Relaxed point defects in U2Ni9Al (Immm)

Each is one defect in a periodic cell, named by the atoms that it adds and removes. Nearby atoms may have rearranged, and its site needn't be the most stable one. Unless it was free, the lattice is the bulk crystal's, which may come from another functional.

One interstitial He atom (Al4HeNi36U8), relaxed in PBEsol with the lattice free:
49
Lattice="-4.8229 0.0001 -7.9851 -4.8225 -0.0001 7.9854 4.8227 8.1552 0" pbc="T T T"
U -2.437 4.079 -6.164
U -4.849 0.001 -5.984
Ni -2.437 0.002 -4.021
Ni -3.634 2.045 -4.037
Ni -1.24 2.045 -4.005
Al -0.024 4.079 -4.021
Ni -1.241 6.113 -4.037
U -4.849 0.001 -2.46
Ni -7.227 1.365 -2.038
Ni -2.469 1.365 -2.039
Ni -4.848 2.706 -2.007
Ni -0.026 2.7 -2.002
Ni -4.849 5.457 -2.002
Ni -0.026 5.452 -2.007
Ni -2.405 6.793 -2.038
Ni 2.353 6.792 -2.039
U -2.437 4.079 -1.877
Al -7.254 0.002 -0.028
He -4.849 0.001 -0.028
Al -2.444 0 -0.028
Ni -1.208 1.994 -0.028
Ni 1.158 1.998 -0.029
Ni -6.112 2.181 -0.028
Ni -3.584 2.18 -0.029
Ni -0.028 4.037 -0.028
Ni -4.846 4.12 -0.028
Ni -1.29 5.977 -0.029
Ni 1.237 5.976 -0.029
Ni -3.666 6.163 -0.028
Ni 3.613 6.16 -0.029
U -2.437 4.079 1.818
Ni -4.848 2.705 1.95
Ni -0.026 2.7 1.945
Ni -4.849 5.457 1.946
Ni -0.027 5.452 1.95
Ni -7.227 1.366 1.982
Ni -2.47 1.365 1.982
Ni -2.405 6.792 1.982
Ni 2.353 6.791 1.982
U -4.849 0.001 2.406
Ni -1.24 2.043 3.948
Ni -3.635 6.115 3.948
Ni -2.438 0.001 3.964
Ni -3.634 2.044 3.981
Al -0.027 4.078 3.964
Ni -1.241 6.114 3.981
Ni 1.188 6.112 3.981
U -4.848 0.001 5.93
U -2.437 4.079 6.11
